Relaxed structures: amorphous Ti60Zr40 oxide

A learned potential made each cell by melting and quenching, and DFT then relaxed it at 0 K.

A cell of the glass, with its volume free (O68Ti20Zr14), relaxed in r2SCAN+rVV10:
102
Lattice="10.5696 0 0 0 10.5696 0 0 0 10.5696" pbc="T T T"
O 6.775 4.875 0.042
Ti 10.126 5.884 0.047
O 6.962 10.44 0.132
O 1.205 0.713 0.21
O 1.923 8.39 0.227
Zr 7.868 8.513 0.196
Ti 0.181 2.178 0.293
O 9.223 4.229 0.624
O 3.701 4.811 0.606
O 4.325 7.137 1.131
O 8.325 6.622 1.187
Ti 7.332 1.413 1.293
O 9.239 1.362 1.338
O 5.374 1.58 1.253
O 3.959 10.118 1.304
Zr 2.412 6.358 1.485
Zr 1.902 9.989 1.511
O 1.009 3.096 1.567
Ti 7.8 4.835 1.745
O 0.268 6.634 1.75
O 6.429 8.504 1.998
O 9.005 8.92 2.053
O 7.262 3.091 2.334
Ti 4.679 8.562 2.29
O 6.199 5.402 2.619
Ti 9.379 7.28 2.698
O 7.455 0.39 2.82
Ti 4.406 1.029 2.786
O 2.543 8.228 2.752
O 2.591 1.113 2.851
O 4.283 3.073 2.905
O 0.546 9.962 3.034
Ti 9.435 0.323 3.062
Zr 2.213 3.224 3.133
O 2.527 5.294 3.191
O 8.755 5.294 3.347
O 4.974 9.974 3.546
Ti 5.933 3.365 3.726
O 9.814 1.787 4.097
Zr 6.906 9.434 4.117
O 0.614 3.96 4.222
Ti 6.5 6.233 4.187
O 5.113 7.519 4.172
O 7.869 7.605 4.236
O 5.479 1.594 4.323
O 10.373 7.533 4.298
Ti 1.438 8.624 4.323
O 8.832 10.116 4.701
Zr 9.229 3.859 4.889
O 5.503 4.79 4.864
O 7.338 2.971 5.069
O 3.053 9.274 5.075
O 2.779 3.144 5.231
O 2.04 7.117 5.346
Zr 1.798 5.097 5.516
O 7.714 5.622 5.743
Ti 9.203 6.88 5.716
O 0.778 9.799 5.659
Ti 3.934 7.459 5.799
O 10.311 5.42 6.03
O 6.25 9.796 6.004
Zr 9.953 0.793 6.054
Zr 6.137 1.432 6.283
O 3.718 5.7 6.3
O 3.93 0.718 6.586
O 9.977 2.85 6.551
Ti 2.4 10.065 6.651
Ti 3.107 2.35 6.834
O 4.971 3.037 6.832
O 5.733 7.133 6.77
O 8.05 1.137 6.893
O 1.552 1.233 6.92
Zr 5.796 4.98 6.939
O 9.528 7.91 7.064
O 3.697 8.579 7.287
O 1.864 4.154 7.451
O 7.317 4.039 7.927
Zr 5.849 8.874 7.916
O 9.943 10.559 7.894
Ti 0.065 3.586 8.131
O 1.438 9.019 8.198
O 6.041 0.548 8.287
Ti 10.124 8.881 8.596
O 7.735 9.075 8.551
O 4.888 4.908 8.807
Zr 8.163 0.591 8.916
O 9.667 4.922 8.852
O 3.695 2.313 9.124
O 9.448 2.371 9.21
Ti 2.895 8.339 9.229
O 3.366 6.648 9.283
Zr 2.914 4.324 9.431
O 4.333 9.561 9.4
O 1.188 3.089 9.536
Ti 7.994 3.816 9.511
O 6.178 7.463 9.741
O 9.613 7.418 9.777
Zr 4.891 0.904 9.948
O 7.129 2.214 10.039
O 9.409 9.836 10.111
Ti 5.215 5.995 10.317
O 1.332 5.542 10.369

A cell of the glass, with its volume free (O66Ti20Zr13), relaxed in r2SCAN+rVV10:
99
Lattice="10.5177 0 0 0 10.5177 0 0 0 10.5177" pbc="T T T"
Ti 2.412 7.569 0.105
O 0.704 8.529 0.108
O 3.304 9.103 0.296
O 5.432 10.455 0.406
Zr 7.364 0.557 0.465
O 9.889 4.962 0.618
O 2.371 0.951 0.721
Zr 5.755 5.732 0.679
Ti 10.215 6.776 0.734
O 4.716 2.647 1.014
O 9.171 9.806 0.953
Ti 0.758 10.462 0.96
Ti 8.621 3.598 1.243
O 3.873 6.838 1.223
O 1.46 6.5 1.419
Zr 5.186 8.631 1.393
O 2.33 3.965 1.458
O 10.355 1.322 1.605
O 7.369 2.182 1.705
Ti 3.052 2.362 1.73
O 7.422 4.899 1.797
O 6.409 7.125 2.098
O 9.218 7.322 2.132
O 6.989 9.75 2.189
O 4.73 4.829 2.369
Ti 2.928 5.516 2.366
O 1.108 9.531 2.568
O 9.689 3.47 2.674
Ti 8.649 9.213 2.698
O 3.922 9.361 2.844
Zr 5.838 3.135 3.005
O 4.067 1.893 3.337
Ti 10.328 1.911 3.332
O 1.61 2.022 3.47
Zr 7.9 6.081 3.49
O 9.246 0.153 3.816
O 2.697 7.047 3.767
Ti 2.27 8.835 3.791
O 2.44 4.698 3.968
O 6.554 1.394 4.183
O 7.029 4.239 4.154
Zr 4.85 0.083 4.266
O 8.447 8.158 4.295
O 9.666 5.474 4.488
O 5.884 8.982 4.563
O 9.3 2.465 4.948
Zr 2.739 2.876 5
O 4.671 3.583 5.029
O 6.562 6.467 5.017
O 2.92 10.108 5.026
O 0.894 8.104 5.115
Ti 8.046 1.148 5.206
Zr 1.487 5.984 5.273
O 0.955 3.772 5.598
Ti 6.962 8.133 5.682
Ti 9.686 4.185 5.828
Zr 9.87 9.055 5.996
Zr 5.971 4.709 6.051
O 7.912 9.972 6.098
O 5.021 0.437 6.291
O 10.473 0.359 6.557
O 2.467 1.692 6.604
O 7.924 4.365 6.572
O 8.576 7.458 6.738
O 2.719 5.354 6.807
O 0.065 5.743 6.826
O 7.531 1.744 6.879
O 3.61 8.361 6.887
Ti 3.417 10.121 6.962
O 5.331 6.167 7.402
O 6.33 8.563 7.368
Zr 6.571 0.107 7.747
O 9.868 3.007 7.755
O 5.719 3.528 7.758
Zr 0.909 1.504 7.881
O 10.433 8.53 7.93
Ti 9.562 6.694 8.035
Ti 4.86 7.641 8.199
Zr 7.773 3.275 8.376
O 4.738 9.906 8.542
O 2.333 10.438 8.476
Ti 2.506 5.189 8.588
O 8.857 5.118 8.754
O 1.544 3.507 8.879
O 3.081 7.012 9.035
O 3.841 1.895 9.147
O 8.005 10.021 9.176
O 6.625 1.643 9.328
O 0.82 5.914 9.31
Ti 10.376 4.178 9.392
Ti 5.045 3.196 9.498
Ti 9.688 9.267 9.477
O 0.149 0.369 9.589
O 4.013 4.709 9.682
Ti 3.695 0.233 9.825
O 9.103 7.443 9.835
O 5.632 7.475 10.039
O 9.075 2.821 10.104
O 6.633 4.189 10.076

A cell of the glass, with its volume free (O68Ti20Zr14), relaxed in r2SCAN+rVV10:
102
Lattice="10.6319 0 0 0 10.6319 0 0 0 10.6319" pbc="T T T"
Zr 0.624 0.324 0.396
O 4.304 5.895 0.362
O 3.903 3.324 0.603
Zr 8.06 7.182 0.734
O 2.262 7.445 0.656
O 4.933 8.841 0.75
O 0.281 8.951 1.143
O 9.372 2.769 1.3
O 6.259 3.73 1.295
O 8.044 9.339 1.342
O 8.662 5.177 1.425
O 2.478 10.166 1.449
Zr 2.576 5.51 1.64
O 1.734 1.967 1.695
Zr 6.558 0.077 1.809
O 4.606 1.071 1.816
O 0.584 4.409 1.796
O 6.546 6.895 2.104
O 10.222 0.442 2.181
Ti 7.933 3.371 2.198
Ti 4.721 3.019 2.408
Ti 5.234 7.996 2.374
O 7.553 1.526 2.473
O 9.257 7.42 2.452
Zr 1.954 8.441 2.616
Ti 9.52 9.354 2.619
O 3.651 7.224 2.794
Ti 2.812 0.822 2.886
O 1.278 6.519 2.881
Zr 0.048 2.467 3.036
O 3.581 4.385 2.995
Zr 10.058 5.642 3.094
O 5.99 9.462 3.341
O 9.018 3.838 3.617
O 6.064 3.162 3.732
O 3.764 2.133 3.907
O 0.366 8.806 3.868
O 3.114 9.711 3.926
O 1.393 1.016 4.034
O 0.993 3.912 4.18
O 8.661 9.533 4.256
O 9.864 1.675 4.916
Zr 2.78 3.92 5.034
O 9.945 6.472 4.966
O 7.31 1.025 5.297
Ti 5.746 2.175 5.261
O 3.934 5.595 5.409
Ti 9.926 8.371 5.431
Zr 6.872 9.613 5.372
O 5.207 8.298 5.604
O 4.984 0.314 5.689
Ti 3.755 9.588 5.659
Ti 0.754 1.013 5.873
O 8.146 8.069 6.148
Ti 8.581 2.131 6.237
O 1.97 2.339 6.205
O 4.358 2.911 6.329
O 6.868 3.18 6.333
O 0.243 9.841 6.334
O 1.638 5.019 6.597
Ti 4.57 6.687 6.594
O 2.955 8.106 6.636
O 9.033 3.922 6.65
Zr 10.204 5.557 6.826
O 2.524 10.615 6.828
O 6.304 5.931 6.904
O 0.145 7.619 7.026
O 10.36 1.745 7.325
Ti 3.431 1.779 7.445
O 6.927 9.617 7.46
Ti 1.508 8.876 7.604
Ti 7.28 4.516 7.695
Ti 7.26 7.573 7.846
O 8.03 1.382 7.942
O 8.485 6.068 7.93
O 3.805 5.847 8.182
Ti 2.098 5.032 8.37
O 5.474 7.738 8.408
O 4.528 1.019 8.595
O 2.758 3.227 8.587
O 0.221 4.921 8.638
O 5.967 3.913 8.82
O 1.83 7.136 8.849
Ti 9.562 2.083 8.944
O 3.267 9.264 9.214
Zr 7.646 10.351 9.151
O 0.672 9.432 9.267
O 8.655 3.61 9.369
O 8.011 8.327 9.442
Zr 3.898 7.407 9.624
O 9.394 0.504 9.97
O 2.349 1.038 9.995
O 0.397 2.535 10.08
O 6.873 5.966 10.183
Zr 4.099 0.001 10.336
Ti 0.733 7.826 10.252
O 6.24 0.302 10.415
Ti 2.341 2.866 10.421
Ti 5.671 4.689 10.441
O 1.852 4.764 10.405
O 10.024 6.643 10.508
Zr 10.129 4.482 10.619

A cell of the glass, with its volume free (O66Ti20Zr13), relaxed in r2SCAN+rVV10:
99
Lattice="10.4365 0 0 0 10.4365 0 0 0 10.4365" pbc="T T T"
Ti 3.183 0.857 0.004
O 2.116 2.823 0.015
Zr 9.938 0.507 0.112
Zr 5.763 3.064 0.19
O 8.648 4.927 0.18
O 1.316 7.487 0.202
O 8.723 8.193 0.271
O 5.403 7.791 0.675
O 1.37 0.289 0.8
O 9.752 2.45 0.831
Ti 2.956 4.313 0.908
O 6.371 10.187 1.048
O 0.99 5.044 1.095
O 3.466 6.111 1.204
O 4.257 3.109 1.601
O 6.27 4.806 1.599
O 7.03 2.32 1.691
O 3.778 0.618 1.78
O 8.966 10.296 1.844
O 2.987 8.517 1.857
Ti 5.783 6.5 1.989
O 9.867 6.638 1.995
Zr 1.594 6.892 2.203
Ti 9.104 8.227 2.238
Zr 4.892 9.344 2.234
Zr 0.342 3.4 2.341
O 7.201 7.754 2.409
Ti 7.456 0.708 2.529
O 2.327 4.103 2.709
O 0.537 8.649 2.698
Zr 1.902 10.179 2.721
O 9.039 4.175 2.88
O 1.813 1.8 3.238
Zr 7.195 3.844 3.353
O 4.922 7.444 3.435
Zr 3.729 2.843 3.602
O 6.335 10.062 3.712
O 6.87 5.867 3.926
O 8.175 1.483 4
O 5.709 2.313 4.049
O 2.227 6.348 4.02
O 3.618 9.898 3.971
O 4.472 4.696 4.101
O 8.733 8.464 4.155
O 0.583 0.088 4.344
Ti 6.934 7.556 4.441
O 0.09 3.028 4.459
Ti 3.818 6.24 4.773
Ti 1.166 1.73 5.242
Ti 9.809 9.495 5.317
O 7.812 3.872 5.438
Zr 6.715 1.138 5.466
O 2.953 2.249 5.491
Ti 4.028 9.279 5.61
O 5.487 7.838 5.826
O 2.937 7.876 5.817
Ti 9.77 3.963 5.927
O 10.395 5.644 6.022
O 7.78 7.114 6.149
O 0.414 8.47 6.339
O 8.219 9.968 6.302
O 5.223 0.101 6.427
O 3.204 5.494 6.41
O 2.747 10.387 6.491
O 0.073 0.57 6.579
O 5.573 2.573 6.731
O 0.645 2.988 6.79
O 7.982 1.905 7
Zr 1.634 6.767 7.019
Ti 6.934 3.729 7.19
O 5.827 5.17 7.327
Zr 3.889 1.525 7.36
Ti 8.886 6.329 7.364
O 8.77 4.422 7.641
Ti 6.202 7.283 7.617
Ti 8.92 0.554 7.736
Ti 1.323 9.829 7.712
O 3.02 3.356 7.946
Ti 3.968 5.084 8.159
O 10.321 6.896 8.327
O 2.207 8.365 8.27
O 4.619 6.946 8.539
O 2.114 1.011 8.606
O 7.666 6.636 8.644
O 6.352 8.846 8.554
Ti 1.335 2.929 8.691
O 2.431 5.888 8.81
O 10.321 9.832 8.835
O 9.971 1.9 8.894
O 7.156 3.226 9.126
O 0.267 4.343 9.202
O 8.05 0.181 9.464
O 4.627 1.689 9.489
Ti 9.008 3.532 9.642
O 4.463 4.445 9.874
Zr 3.296 7.672 10.049
O 3.691 9.669 9.963
Ti 7.147 9.11 10.152
Zr 10.127 6.286 10.292
